Relaxed structures from a DFT study of these cases:
- an O vacancy with added N near the interface of amorphous SiO2 on amorphous InGaZnO4 (model 2)
- an O vacancy near the interface of amorphous SiO2 on amorphous InGaZnO4 (model 2)

They can include metastable forms and reference structures, such as a clean host or a free molecule. Learned potentials proposed many of the starting structures, and made any amorphous part.

A periodic cell (Ga20In20NO149Si35Zn20, charge +2, net moment 1 μB), relaxed in r2SCAN:
245
Lattice="11 0 0 0 11 0 0 0 26.7144" pbc="T T T"
O 1.288 7.064 0.016
In 10.976 9.131 0.133
O 6.857 1.435 0.199
O 3.454 9.067 0.232
Zn 8.847 1.083 0.264
Zn 10.478 3.353 0.496
O 7.197 3.959 0.507
O 6.727 6.912 0.818
Zn 5.69 0.13 0.857
O 6.756 9.531 0.859
O 9.648 10.558 1.065
Ga 2.442 10.5 1.245
Zn 0.483 5.939 1.357
N 9.635 7.964 1.483
Zn 2.858 7.686 1.566
O 9.285 2.433 1.742
Zn 2.231 2.554 1.655
O 3.973 6.114 1.675
O 9.544 6.608 1.701
O 4.133 0.098 1.839
O 0.801 4.051 1.794
O 1.353 9.105 1.955
O 1.49 0.862 2.176
In 8.27 9.472 2.43
Zn 10.451 0.856 2.498
In 7.714 3.501 2.66
In 5.649 6.788 2.685
O 1.458 6.654 2.895
O 3.187 3.204 3.145
In 2.964 5.237 3.291
O 4.075 8.464 3.328
Ga 4.652 10.191 3.443
O 6.492 2.044 3.46
O 6.538 5.017 3.477
O 7.537 7.668 3.54
O 8.932 0.03 3.606
O 9.285 4.67 3.655
Ga 8.979 6.49 3.663
Ga 0.92 8.317 3.725
O 6.481 10.232 3.722
In 0.152 3.769 3.818
Zn 4.672 2.346 4.039
Zn 1.87 0.843 4.248
O 0.141 1.81 4.255
O 3.825 0.491 4.484
Ga 7.332 0.78 4.54
O 4.423 6.175 4.493
O 10.357 7.398 4.483
O 0.805 10.041 4.615
Zn 10.084 0.187 5.203
O 1.547 4.728 5.153
Ga 5.813 5.072 5.241
Zn 6.904 8.707 5.211
Ga 3.746 7.735 5.336
O 1.864 7.857 5.398
O 4.567 3.623 5.628
O 8.673 1.512 5.684
O 5.01 9.053 5.863
O 6.595 6.732 6.103
O 8.341 9.653 6.119
O 6.226 0.945 6.231
Ga 2.775 3.656 6.19
In 0.337 6.427 6.205
O 2.369 1.837 6.264
O 7.132 4.181 6.297
Ga 1.116 9.567 6.449
In 4.322 0.08 6.52
In 9.119 3.262 6.641
O 9.543 5.342 6.553
O 10.99 0.039 6.953
O 3.891 6.783 6.993
Zn 6.185 2.717 7.232
Ga 7.81 5.833 7.179
O 2.701 9.932 7.275
Zn 7.894 0.403 7.366
Ga 0.94 1.501 7.449
O 10.962 8.374 7.426
O 10.983 3.082 7.538
Zn 5.526 7.724 7.461
Ga 9.119 8.869 7.574
O 2.732 4.168 7.975
O 8.049 2.268 8.215
O 1.082 6.146 8.212
O 8.436 7.303 8.219
Ga 3.01 6.092 8.396
O 4.48 0.64 8.577
Zn 0.69 4.326 8.835
O 8.391 10.082 8.807
Zn 3.414 2.509 8.879
O 5.408 3.117 8.94
O 7.274 5.24 8.922
O 5.473 8.78 8.975
O 1.735 1.455 9.1
In 3.584 9.733 9.182
Ga 0.673 7.861 9.265
O 2.594 7.765 9.56
Ga 5.744 4.7 9.84
O 4.274 5.839 9.759
Ga 8.773 6.135 9.788
Ga 8.639 2.699 9.908
O 0.488 9.602 10.043
Zn 9.783 10.558 10.117
O 10 1.485 10.153
O 9.439 4.373 10.276
O 10.357 7.079 10.256
In 5.369 1.383 10.411
In 6.997 8.927 10.355
Ga 0.725 1.927 10.543
O 3.746 2.618 10.847
O 1.087 3.791 10.767
O 7.362 2.102 11.135
O 7.883 7.093 11.113
O 3.472 10.559 11.062
Ga 3.745 7.065 11.159
O 6.064 10.622 11.295
O 8.687 9.71 11.574
Ga 2.785 3.869 11.67
O 5.997 4.733 11.662
O 5.348 7.887 11.844
In 1.571 10.074 11.753
Zn 10.536 4.648 11.935
O 0.941 1.077 12.124
O 3.053 5.634 12.21
In 9.668 7.914 12.243
O 2.735 8.217 12.297
In 7.534 0.324 12.555
Zn 6.947 3.381 12.67
In 6.718 6.386 12.75
In 4.384 9.638 12.774
O 10.801 6.273 12.854
Zn 1.474 7.025 13.194
O 0.325 9.033 13.291
O 2.563 3.392 13.426
O 6.134 1.883 13.512
O 8.089 4.723 13.541
O 10.345 3.449 13.608
O 8.998 0.702 13.841
O 8.179 7.546 13.806
O 2.469 10.447 13.803
In 0.93 2.077 13.919
O 5.68 10.496 14.13
In 3.459 5.039 14.276
O 5.276 6.19 14.365
Si 1.154 9.824 14.485
Si 9.179 4.076 14.586
Si 5.605 0.997 14.772
O 0.182 0.043 14.981
O 2.177 6.473 15.088
Si 9.538 10.949 15.134
O 4.134 1.455 15.281
Si 8.175 8.071 15.339
O 8.983 9.457 15.305
O 8.31 2.985 15.412
O 4.035 8.211 15.586
Si 5.303 7.199 15.672
O 1.627 2.431 15.757
O 9.853 4.98 15.773
O 6.603 8.115 15.758
O 1.438 8.884 15.756
O 6.607 1.119 16.047
O 3.868 3.932 16.145
Si 2.535 7.745 16.055
Si 3.148 2.363 16.172
O 9.202 0.742 16.489
Si 8.002 1.818 16.479
O 8.86 7.203 16.497
O 5.088 6.176 16.913
Si 9.374 5.804 17.092
Si 4.636 4.709 17.41
O 2.573 7.519 17.638
O 3.143 1.932 17.717
O 5.889 3.836 17.844
O 8.194 5.039 17.897
O 7.987 2.385 17.984
O 10.51 6.139 18.196
O 0.726 0.754 18.463
Si 7.378 3.78 18.486
O 3.598 4.824 18.618
Si 1.997 1.744 18.837
Si 2.559 7.912 19.207
O 1.359 3.151 19.315
O 9.83 9.764 19.328
O 2.97 9.444 19.504
Si 10.831 0.034 19.621
Si 10.832 6.539 19.738
O 1.099 7.532 19.763
O 2.864 1.062 20.032
O 3.614 7.02 20.028
O 7.329 3.75 20.094
Si 3.77 5.428 20.12
O 9.901 1.117 20.421
O 9.677 7.41 20.497
O 0.121 5.152 20.551
Si 2.531 10.581 20.58
Si 1.242 3.986 20.693
O 5.245 5.202 20.657
Si 9.268 8.969 20.669
O 0.933 10.486 20.694
O 2.658 4.707 21.037
O 7.677 9.017 21.052
Si 6.489 4.433 21.289
Si 9.366 0.572 21.856
O 0.958 2.906 21.873
O 9.79 9.959 21.917
O 7.744 0.513 21.993
O 7.43 5.528 21.992
O 3.163 10.444 22.042
O 5.887 3.327 22.305
Si 7.215 9.985 22.297
O 5.626 9.842 22.41
O 10.001 1.513 23.007
Si 4.375 10.608 23.067
Si 0.416 2.269 23.236
Si 8.216 5.889 23.335
O 4.854 1.121 23.365
O 9.556 4.958 23.408
O 8.853 7.387 23.371
Si 5.279 2.648 23.611
O 7.797 9.68 23.807
O 1.347 1.211 24.073
O 3.908 3.348 24.204
O 0.39 3.47 24.33
O 0.856 6.023 24.379
Si 8.859 8.622 24.415
Si 10.699 4.899 24.513
O 3.89 9.963 24.474
O 7.287 5.612 24.608
O 6.405 2.811 24.787
O 3.115 7.402 24.879
O 10.272 9.141 24.926
Si 2.024 6.362 25.452
O 5.513 8.274 25.541
Si 3.942 8.686 25.453
Si 1.143 1.215 25.686
Si 3.402 3.495 25.723
O 8.136 8.028 25.816
O 2.699 4.933 25.928
O 10.06 4.943 26.065
O 10.686 1.714 26.197
O 2.308 2.337 26.282
O 1.477 10.768 26.338
Si 6.28 2.887 26.392
In 8.083 5.703 26.445
Si 6.71 8.243 26.589
O 4.685 3.167 26.711

A periodic cell (Ga20In20NO149Si35Zn20, net moment 1 μB), relaxed in r2SCAN:
245
Lattice="11 0 0 0 11 0 0 0 26.7144" pbc="T T T"
O 1.292 7.059 0.018
O 6.889 1.504 0.118
Zn 8.862 1.127 0.207
O 3.536 9.091 0.197
In 10.971 9.119 0.182
Zn 10.523 3.355 0.511
O 7.222 4.023 0.51
O 6.675 6.981 0.811
O 6.762 9.601 0.828
Zn 5.741 0.228 0.862
O 9.641 10.601 1.006
Ga 2.502 10.537 1.113
Zn 0.469 5.946 1.386
Zn 2.871 7.747 1.636
O 9.281 2.447 1.711
Zn 2.243 2.585 1.676
O 3.895 6.094 1.69
O 4.149 0.187 1.781
O 0.805 4.05 1.835
O 9.55 6.589 1.772
O 1.431 9.181 1.834
N 9.947 8.073 1.864
O 1.476 0.875 2.043
Zn 10.409 0.867 2.448
In 8.295 9.432 2.387
In 7.688 3.498 2.663
In 5.585 6.822 2.672
O 1.405 6.715 2.925
O 3.218 3.243 3.133
O 4.174 8.47 3.134
In 2.893 5.27 3.331
O 6.456 2.023 3.418
Ga 0.425 8.278 3.38
Ga 4.641 10.192 3.362
O 6.504 5.045 3.463
O 7.49 7.669 3.508
O 8.895 0.029 3.562
Ga 8.889 6.418 3.661
O 6.449 10.233 3.729
O 9.212 4.579 3.771
In 0.123 3.69 3.864
Zn 1.798 0.574 4.024
Zn 4.638 2.331 4.022
O 0.192 1.686 4.232
O 3.725 0.432 4.419
Ga 7.303 0.767 4.509
O 4.373 6.204 4.532
O 0.67 9.844 4.487
O 10.235 7.25 4.607
Zn 10.058 0.141 5.161
O 1.57 4.669 5.19
Ga 5.803 5.091 5.23
Zn 6.848 8.699 5.155
Ga 3.686 7.649 5.527
O 4.596 3.609 5.64
O 1.854 7.772 5.617
O 8.643 1.465 5.676
O 4.946 9.011 5.875
O 6.631 6.723 6.085
O 8.268 9.636 6.129
O 6.158 0.946 6.199
Ga 2.812 3.626 6.216
In 0.321 6.355 6.211
O 7.135 4.178 6.285
Ga 1.099 9.412 6.356
In 4.229 0.104 6.48
O 2.541 1.798 6.457
In 9.132 3.221 6.62
O 9.569 5.277 6.842
O 0.04 10.952 6.848
O 4.02 6.672 7.11
Zn 6.142 2.727 7.188
Ga 7.79 5.793 7.207
Zn 7.827 0.382 7.327
O 2.637 9.936 7.27
Ga 0.992 1.374 7.442
O 0.002 2.944 7.535
Zn 5.622 7.732 7.471
O 10.892 8.334 7.47
Ga 9.069 8.839 7.562
O 2.723 4.138 8.012
O 8.029 2.246 8.198
O 1.093 6.12 8.254
O 8.298 7.332 8.272
Ga 3.003 6.051 8.445
O 4.482 0.588 8.582
Zn 0.71 4.263 8.745
Zn 3.381 2.425 8.846
O 8.365 10.085 8.804
O 5.391 3.079 8.935
O 7.217 5.218 8.952
O 5.447 8.738 9.015
O 1.703 1.349 9.147
In 3.561 9.706 9.149
Ga 0.639 7.823 9.251
O 2.582 7.757 9.594
O 4.207 5.765 9.849
Ga 8.728 6.109 9.788
Ga 8.601 2.687 9.885
Ga 5.697 4.652 9.858
O 0.45 9.548 10.084
Zn 9.781 10.545 10.076
O 9.95 1.471 10.202
O 9.357 4.353 10.335
O 10.322 7.036 10.256
In 7.015 8.926 10.322
In 5.339 1.343 10.394
Ga 0.684 1.918 10.539
O 3.724 2.602 10.835
O 1.058 3.777 10.758
O 7.33 2.086 11.13
O 7.867 7.091 11.129
O 3.473 10.538 11.052
Ga 3.713 7.072 11.174
O 6.063 10.597 11.327
Ga 2.767 3.872 11.638
O 8.693 9.709 11.57
O 5.964 4.713 11.693
In 1.571 10.074 11.745
Zn 10.525 4.651 11.91
O 5.319 7.86 11.878
O 0.914 1.069 12.128
O 2.985 5.641 12.23
In 9.665 7.907 12.216
O 2.72 8.228 12.335
In 7.575 0.34 12.511
Zn 6.945 3.37 12.662
In 6.705 6.38 12.744
In 4.402 9.645 12.756
O 10.78 6.263 12.868
Zn 1.455 7.015 13.182
O 0.303 9.041 13.301
O 2.587 3.375 13.409
O 6.175 1.862 13.533
O 10.35 3.445 13.625
O 8.075 4.71 13.57
O 8.177 7.544 13.809
O 2.449 10.475 13.81
O 8.977 0.71 13.874
In 0.949 2.075 13.907
O 5.647 10.479 14.177
In 3.455 5.04 14.251
O 5.276 6.179 14.381
Si 1.141 9.831 14.481
Si 9.185 4.074 14.594
Si 5.619 0.985 14.781
O 0.172 0.044 15.009
O 2.173 6.46 15.101
Si 9.53 10.953 15.154
O 4.152 1.482 15.275
Si 8.169 8.075 15.333
O 8.975 9.46 15.328
O 8.331 2.997 15.46
O 4.031 8.208 15.588
Si 5.302 7.204 15.67
O 1.642 2.456 15.75
O 9.868 4.993 15.773
O 6.599 8.124 15.759
O 1.437 8.884 15.751
Si 2.53 7.742 16.042
O 6.604 1.127 16.076
O 3.886 3.954 16.149
Si 3.165 2.387 16.156
O 9.194 0.738 16.52
Si 8.001 1.822 16.508
O 8.844 7.207 16.501
O 5.11 6.198 16.931
Si 9.389 5.818 17.086
Si 4.655 4.729 17.411
O 2.572 7.523 17.63
O 3.164 1.952 17.702
O 5.91 3.862 17.863
O 8.231 5.041 17.911
O 7.981 2.389 18.019
O 10.528 6.18 18.183
O 0.743 0.786 18.453
Si 7.397 3.801 18.509
O 3.625 4.845 18.627
Si 2.016 1.779 18.816
Si 2.573 7.939 19.19
O 1.388 3.193 19.285
O 9.861 9.785 19.324
O 2.987 9.476 19.464
Si 10.856 0.06 19.614
Si 10.851 6.572 19.726
O 1.117 7.569 19.761
O 2.885 1.099 20.01
O 3.631 7.057 20.016
O 7.358 3.82 20.119
Si 3.797 5.465 20.121
O 9.925 1.144 20.405
O 0.144 5.182 20.527
O 9.699 7.437 20.493
Si 2.566 10.613 20.552
Si 1.266 4.017 20.672
O 5.271 5.261 20.669
Si 9.302 8.999 20.675
O 0.968 10.517 20.677
O 2.677 4.743 21.028
O 7.715 9.045 21.064
Si 6.49 4.46 21.325
Si 9.396 0.607 21.85
O 0.973 2.924 21.827
O 9.834 9.997 21.906
O 7.776 0.538 21.982
O 3.231 10.47 21.99
O 7.384 5.512 22.135
O 5.843 3.303 22.247
Si 7.263 10.009 22.32
O 5.676 9.856 22.421
O 10.022 1.565 22.984
Si 4.411 10.62 23.059
Si 0.446 2.314 23.213
O 4.894 1.126 23.382
O 9.586 5 23.423
Si 8.226 5.901 23.447
O 8.821 7.418 23.398
Si 5.285 2.668 23.602
O 7.869 9.735 23.82
O 1.381 1.251 24.019
O 3.91 3.36 24.174
O 0.443 3.522 24.283
O 0.889 6.065 24.36
O 3.88 9.955 24.424
Si 10.739 4.938 24.526
Si 8.89 8.643 24.456
O 6.431 2.901 24.738
O 7.402 5.647 24.784
O 3.151 7.405 24.874
O 10.329 9.105 24.938
Si 3.981 8.694 25.425
Si 2.042 6.388 25.463
O 5.568 8.324 25.458
Si 1.176 1.242 25.643
Si 3.421 3.518 25.705
O 2.717 4.95 25.897
O 8.174 8.106 25.871
O 10.716 1.754 26.133
O 10.137 4.957 26.078
O 2.34 2.357 26.245
O 1.519 10.784 26.23
Si 6.324 2.976 26.356
In 8.216 5.816 26.643
Si 6.705 8.299 26.58
O 4.722 3.218 26.666

A periodic cell (Ga20In20NO149Si35Zn20, charge +2, net moment 1 μB), relaxed in r2SCAN:
245
Lattice="11 0 0 0 11 0 0 0 26.7144" pbc="T T T"
In 10.985 9.096 0.095
O 6.868 1.429 0.208
O 3.426 9.07 0.217
Zn 8.861 1.02 0.276
Zn 10.444 3.335 0.492
O 7.224 3.976 0.479
Zn 5.654 0.159 0.857
O 6.792 6.914 0.858
O 6.689 9.53 0.881
O 9.913 7.175 0.955
O 9.616 10.433 1.044
Ga 2.397 10.496 1.244
Zn 0.512 5.948 1.297
Zn 2.84 7.703 1.568
O 9.266 2.398 1.74
Zn 2.193 2.559 1.656
O 3.962 6.147 1.706
O 4.087 0.107 1.828
O 0.781 4.065 1.756
O 1.268 9.085 1.921
N 9.316 7.623 2.07
O 1.447 0.86 2.179
In 8.19 9.489 2.449
Zn 10.432 0.855 2.516
In 7.7 3.541 2.629
In 5.641 6.793 2.725
O 1.381 6.644 2.913
O 3.162 3.229 3.129
In 2.939 5.264 3.316
O 6.483 2.077 3.441
O 9.301 4.83 3.402
O 3.994 8.504 3.354
Ga 4.605 10.219 3.442
O 6.478 4.992 3.493
O 8.914 0.04 3.592
Ga 8.973 6.633 3.7
O 7.393 7.702 3.693
O 6.436 10.283 3.717
In 0.103 3.846 3.785
Ga 0.872 8.316 3.756
Zn 4.659 2.382 4.014
Zn 1.838 0.902 4.276
O 0.105 1.884 4.251
O 3.799 0.532 4.483
Ga 7.302 0.814 4.528
O 4.394 6.199 4.518
O 10.339 7.453 4.641
O 0.785 10.069 4.61
Zn 10.071 0.194 5.198
O 1.522 4.741 5.155
Ga 5.784 5.067 5.264
Zn 6.838 8.754 5.283
Ga 3.714 7.76 5.352
O 1.838 7.883 5.412
O 4.538 3.626 5.621
O 8.653 1.497 5.676
O 4.977 9.068 5.9
O 6.209 0.947 6.23
Ga 2.747 3.663 6.193
O 6.527 6.68 6.188
O 8.32 9.66 6.154
O 2.325 1.846 6.261
O 7.127 4.144 6.294
In 0.336 6.417 6.253
In 4.293 0.108 6.518
O 9.529 5.294 6.484
Ga 1.101 9.58 6.452
In 9.119 3.222 6.65
O 10.972 0.057 6.954
O 3.805 6.816 7.018
Zn 6.176 2.702 7.241
Ga 7.808 5.788 7.176
O 2.679 9.962 7.285
Zn 7.872 0.369 7.365
Ga 0.925 1.514 7.481
Zn 5.465 7.682 7.509
O 10.978 8.39 7.468
O 10.955 3.083 7.607
Ga 9.127 8.854 7.584
O 2.754 4.163 7.967
O 8.044 2.226 8.222
O 8.496 7.25 8.186
O 1.037 6.113 8.265
Ga 2.974 6.041 8.411
O 4.476 0.652 8.578
O 8.387 10.047 8.832
Zn 3.396 2.532 8.89
O 7.3 5.214 8.945
O 5.415 3.122 8.951
Zn 0.42 4.386 8.97
O 5.463 8.783 8.991
O 1.744 1.433 9.118
In 3.575 9.743 9.181
Ga 0.677 7.876 9.289
O 2.585 7.762 9.578
Ga 5.748 4.705 9.848
O 4.283 5.85 9.754
Ga 8.781 6.157 9.781
Ga 8.659 2.69 9.895
O 0.485 9.611 10.073
Zn 9.778 10.555 10.131
O 10.013 1.481 10.177
O 9.542 4.378 10.183
O 10.359 7.092 10.282
In 5.38 1.4 10.398
In 6.986 8.94 10.374
Ga 0.746 1.913 10.563
O 1.089 3.775 10.82
O 3.75 2.619 10.855
O 7.384 2.132 11.137
O 7.883 7.096 11.111
O 3.477 10.553 11.069
Ga 3.744 7.074 11.156
O 6.074 10.651 11.295
O 8.683 9.713 11.597
Ga 2.798 3.87 11.688
O 5.996 4.743 11.672
O 5.353 7.899 11.846
In 1.58 10.069 11.773
Zn 10.571 4.645 11.962
O 0.953 1.07 12.147
O 3.063 5.638 12.214
In 9.671 7.921 12.257
O 2.744 8.217 12.315
In 7.547 0.342 12.557
Zn 6.95 3.392 12.676
In 6.719 6.397 12.753
In 4.391 9.646 12.782
O 10.805 6.278 12.868
Zn 1.477 7.035 13.212
O 0.336 9.027 13.315
O 2.582 3.397 13.446
O 6.15 1.889 13.516
O 8.109 4.73 13.529
O 10.358 3.448 13.615
O 9.015 0.712 13.843
O 8.181 7.55 13.812
O 2.482 10.445 13.822
In 0.948 2.079 13.934
O 5.694 10.501 14.131
In 3.471 5.053 14.282
O 5.288 6.203 14.373
Si 1.166 9.825 14.504
Si 9.189 4.081 14.586
Si 5.617 1.001 14.773
O 0.194 0.047 14.992
O 2.187 6.481 15.101
Si 9.55 10.956 15.135
O 4.146 1.462 15.276
Si 8.184 8.08 15.345
O 8.991 9.465 15.304
O 8.312 2.994 15.409
O 4.045 8.219 15.599
Si 5.314 7.209 15.683
O 1.641 2.434 15.772
O 9.863 4.985 15.771
O 6.614 8.125 15.77
O 1.449 8.89 15.78
O 6.616 1.124 16.049
O 3.885 3.937 16.147
Si 2.547 7.75 16.07
Si 3.166 2.369 16.174
O 9.213 0.751 16.489
Si 8.012 1.825 16.478
O 8.874 7.211 16.498
O 5.101 6.183 16.92
Si 9.39 5.81 17.091
Si 4.649 4.714 17.414
O 3.174 1.93 17.718
O 2.591 7.519 17.652
O 5.905 3.845 17.847
O 8.211 5.047 17.899
O 8.003 2.393 17.981
O 10.532 6.144 18.188
O 0.758 0.741 18.45
Si 7.395 3.787 18.484
O 3.607 4.824 18.618
Si 2.023 1.737 18.831
Si 2.577 7.907 19.223
O 1.377 3.142 19.304
O 9.858 9.752 19.306
O 2.989 9.438 19.523
Si 10.852 0.027 19.603
Si 10.848 6.533 19.734
O 1.117 7.524 19.775
O 2.885 1.058 20.032
O 3.631 7.013 20.041
O 7.351 3.749 20.092
Si 3.779 5.42 20.123
O 9.915 1.113 20.387
O 0.13 5.14 20.539
O 9.689 7.404 20.486
Si 9.282 8.964 20.645
Si 2.544 10.581 20.589
Si 1.252 3.974 20.683
O 5.253 5.184 20.655
O 0.945 10.49 20.691
O 2.664 4.697 21.035
O 7.687 9.014 21.013
Si 6.506 4.429 21.285
Si 9.366 0.572 21.819
O 7.743 0.515 21.934
O 0.966 2.891 21.858
O 9.793 9.96 21.891
O 7.441 5.537 21.975
O 3.161 10.45 22.058
Si 7.216 9.988 22.249
O 5.919 3.321 22.305
O 5.628 9.829 22.359
O 9.996 1.507 22.977
Si 4.399 10.598 23.056
Si 0.414 2.253 23.216
O 4.904 1.103 23.347
Si 8.227 5.9 23.317
O 9.576 4.983 23.386
O 8.838 7.406 23.36
Si 5.312 2.631 23.604
O 7.793 9.709 23.765
O 1.337 1.196 24.063
O 3.932 3.31 24.195
O 0.385 3.452 24.311
O 0.877 6.002 24.377
Si 8.831 8.645 24.399
Si 10.711 4.888 24.498
O 3.943 9.962 24.476
O 7.3 5.615 24.59
O 6.437 2.799 24.78
O 3.135 7.407 24.814
O 10.257 9.137 24.91
Si 2.075 6.351 25.414
Si 3.939 8.678 25.449
O 5.489 8.213 25.581
Si 1.139 1.213 25.676
Si 3.426 3.472 25.713
O 8.095 8.085 25.796
O 2.753 4.927 25.896
O 10.061 4.908 26.041
O 10.677 1.692 26.199
O 2.309 2.334 26.272
O 1.468 10.763 26.325
Si 6.309 2.883 26.385
In 8.12 5.741 26.409
Si 6.695 8.239 26.614
O 4.709 3.148 26.701
O 1.39 7.072 26.702

A periodic cell (Ga20In20NO149Si35Zn20, net moment 1 μB), relaxed in r2SCAN:
245
Lattice="11 0 0 0 11 0 0 0 26.7144" pbc="T T T"
In 8.24 5.556 0.003
O 1.373 6.939 0.048
O 6.928 1.292 0.139
In 10.976 9.133 0.061
Zn 8.926 1.111 0.234
O 3.537 9.087 0.163
O 7.164 3.808 0.528
Zn 10.613 3.409 0.571
O 6.734 6.843 0.724
O 6.867 9.411 0.964
O 9.735 10.588 1.025
Zn 5.905 0.05 1.116
Ga 2.529 10.554 1.135
Zn 2.75 7.632 1.314
N 9.978 7.836 1.454
Zn 2.254 2.649 1.677
Zn 0.085 6.235 1.667
O 4.023 6.28 1.735
O 4.2 0.04 1.849
O 9.437 2.378 1.75
O 1.468 9.181 1.832
O 0.856 4.196 1.909
O 9.022 5.32 1.999
O 1.583 0.915 2.109
In 8.581 9.226 2.347
Zn 10.51 0.793 2.468
In 5.791 6.706 2.62
In 7.897 3.479 2.653
O 3.389 3.369 2.981
O 1.471 6.788 2.971
In 2.937 5.345 3.307
O 6.559 2.052 3.372
O 7.486 7.69 3.472
Ga 4.516 10.258 3.533
O 8.905 10.877 3.568
O 6.809 5.124 3.657
Ga 8.65 6.091 3.736
Ga 1.529 8.542 3.661
O 3.466 8.767 3.739
In 0.151 3.701 3.829
O 6.33 10.236 3.751
Zn 4.753 2.441 3.974
Zn 1.889 0.829 4.211
O 0.173 1.71 4.23
O 9.225 4.152 4.384
O 3.815 0.672 4.491
Ga 7.309 0.72 4.456
O 4.492 6.34 4.457
O 9.977 6.916 4.645
O 0.871 10.037 4.601
O 1.583 4.692 5.109
Zn 6.885 8.718 5.133
Zn 10.064 0.157 5.16
Ga 5.788 5.189 5.324
O 4.566 3.716 5.535
Ga 3.695 7.791 5.482
O 8.613 1.421 5.638
O 1.761 7.816 5.565
O 5.018 9.088 5.96
O 8.279 9.643 6.13
O 6.159 1.012 6.233
Ga 2.797 3.659 6.158
In 0.21 6.389 6.186
O 6.636 6.783 6.17
O 2.408 1.84 6.334
In 9.056 3.306 6.409
O 7.058 4.261 6.413
In 4.26 0.163 6.526
Ga 1.067 9.52 6.459
O 10.982 0.028 6.917
O 3.938 6.76 7.053
O 9.54 5.317 7.218
Zn 7.86 0.432 7.291
Zn 6.182 2.725 7.282
Ga 7.733 5.839 7.344
O 2.671 9.927 7.262
Ga 0.904 1.522 7.423
O 10.916 3.064 7.403
Zn 5.554 7.801 7.495
O 10.859 8.377 7.48
Ga 9.035 8.88 7.588
O 2.839 4.164 7.912
O 8.06 2.306 8.133
O 1.055 6.126 8.208
Ga 2.961 6.003 8.379
O 8.2 7.447 8.385
O 4.413 0.649 8.601
Zn 10.983 4.529 8.692
O 8.365 10.168 8.802
Zn 3.337 2.537 8.874
O 5.409 3.089 9.006
O 1.664 1.462 9.103
O 7.179 5.279 9.083
O 5.406 8.769 9.069
Ga 0.648 7.852 9.246
In 3.528 9.742 9.171
O 2.561 7.78 9.564
Ga 8.593 2.723 9.822
O 4.161 5.787 9.821
Ga 8.71 6.195 9.829
Ga 5.643 4.672 9.925
Zn 9.825 10.601 10.035
O 0.492 9.605 10.052
O 9.953 1.534 10.185
O 9.48 4.404 10.178
O 10.327 7.085 10.26
In 7.041 8.969 10.293
In 5.274 1.361 10.432
Ga 0.686 2.014 10.531
O 1.037 3.833 10.844
O 3.693 2.668 10.851
O 7.345 2.171 11.106
Ga 3.694 7.106 11.139
O 3.488 10.614 11.064
O 7.877 7.144 11.193
O 6.094 10.64 11.317
O 8.73 9.755 11.535
Ga 2.735 3.934 11.665
O 5.895 4.758 11.76
In 1.568 10.133 11.75
Zn 10.573 4.695 11.922
O 5.298 7.879 11.879
O 0.91 1.119 12.108
O 2.977 5.704 12.244
In 9.656 7.963 12.26
O 2.704 8.285 12.289
In 7.637 0.416 12.441
Zn 6.915 3.405 12.674
In 6.683 6.431 12.777
In 4.404 9.664 12.751
O 10.771 6.315 12.874
Zn 1.463 7.056 13.169
O 0.305 9.077 13.31
O 2.6 3.426 13.436
O 6.189 1.844 13.49
O 8.076 4.748 13.535
O 10.341 3.476 13.61
O 8.161 7.589 13.845
O 2.447 10.507 13.808
O 8.997 0.731 13.855
In 0.953 2.116 13.895
O 5.608 10.478 14.198
In 3.473 5.09 14.262
O 5.286 6.226 14.426
Si 1.146 9.865 14.492
Si 9.172 4.106 14.574
Si 5.618 0.995 14.759
O 0.178 0.078 15.012
O 2.172 6.509 15.076
Si 9.537 10.988 15.15
O 4.163 1.544 15.232
O 8.975 9.502 15.349
O 8.299 3.033 15.427
Si 8.171 8.115 15.372
O 4.031 8.241 15.636
O 1.639 2.475 15.743
Si 5.304 7.241 15.725
O 9.85 5.019 15.756
O 6.607 8.152 15.826
O 1.444 8.924 15.765
O 6.605 1.15 16.051
Si 3.167 2.415 16.137
Si 2.522 7.766 16.055
O 3.874 3.991 16.158
O 9.2 0.794 16.5
Si 7.993 1.86 16.487
O 8.876 7.244 16.52
O 5.094 6.224 16.973
Si 9.398 5.835 17.083
Si 4.652 4.742 17.428
O 2.537 7.484 17.632
O 3.178 1.939 17.671
O 5.921 3.879 17.84
O 8.231 5.073 17.911
O 7.987 2.423 17.999
O 10.561 6.152 18.165
O 0.753 0.764 18.41
Si 7.399 3.827 18.504
O 3.644 4.81 18.662
Si 2.028 1.751 18.784
Si 2.575 7.891 19.196
O 1.406 3.164 19.261
O 9.877 9.746 19.262
O 2.979 9.434 19.441
Si 10.855 0.034 19.562
Si 10.858 6.521 19.721
O 1.136 7.5 19.794
O 2.899 1.056 19.967
O 3.654 7.025 20.013
O 7.352 3.835 20.112
Si 3.796 5.433 20.158
O 9.91 1.11 20.346
O 0.119 5.117 20.509
O 9.697 7.399 20.451
Si 2.558 10.579 20.518
Si 9.302 8.964 20.61
O 0.96 10.498 20.635
Si 1.258 3.966 20.659
O 5.249 5.214 20.756
O 2.648 4.722 21.037
O 7.711 9.009 20.973
Si 6.504 4.424 21.36
Si 9.377 0.57 21.79
O 0.983 2.84 21.786
O 9.822 9.962 21.842
O 7.756 0.496 21.903
O 3.201 10.426 21.963
O 7.402 5.463 22.177
Si 7.245 9.963 22.233
O 5.908 3.229 22.268
O 5.657 9.788 22.315
O 10.007 1.519 22.931
Si 4.411 10.538 23.002
Si 0.441 2.243 23.177
O 4.904 1.036 23.33
O 9.657 4.994 23.395
O 8.834 7.389 23.37
Si 8.279 5.863 23.468
Si 5.324 2.56 23.596
O 7.838 9.693 23.731
O 1.343 1.169 24.013
O 3.95 3.262 24.163
O 0.475 3.458 24.232
O 0.981 5.976 24.371
Si 8.892 8.644 24.394
O 3.892 9.851 24.359
Si 10.794 4.88 24.511
O 6.452 2.722 24.759
O 7.493 5.58 24.822
O 10.327 9.185 24.817
O 3.24 7.308 24.919
Si 4.033 8.644 25.414
Si 2.119 6.281 25.489
O 5.624 8.336 25.499
Si 1.148 1.218 25.637
Si 3.457 3.403 25.693
O 8.227 8.128 25.821
O 2.834 4.864 25.927
O 10.191 4.881 26.044
O 10.715 1.77 26.147
O 2.311 2.315 26.231
O 1.501 10.77 26.266
Si 6.317 2.743 26.378
Si 6.798 8.216 26.578
O 4.714 2.992 26.665
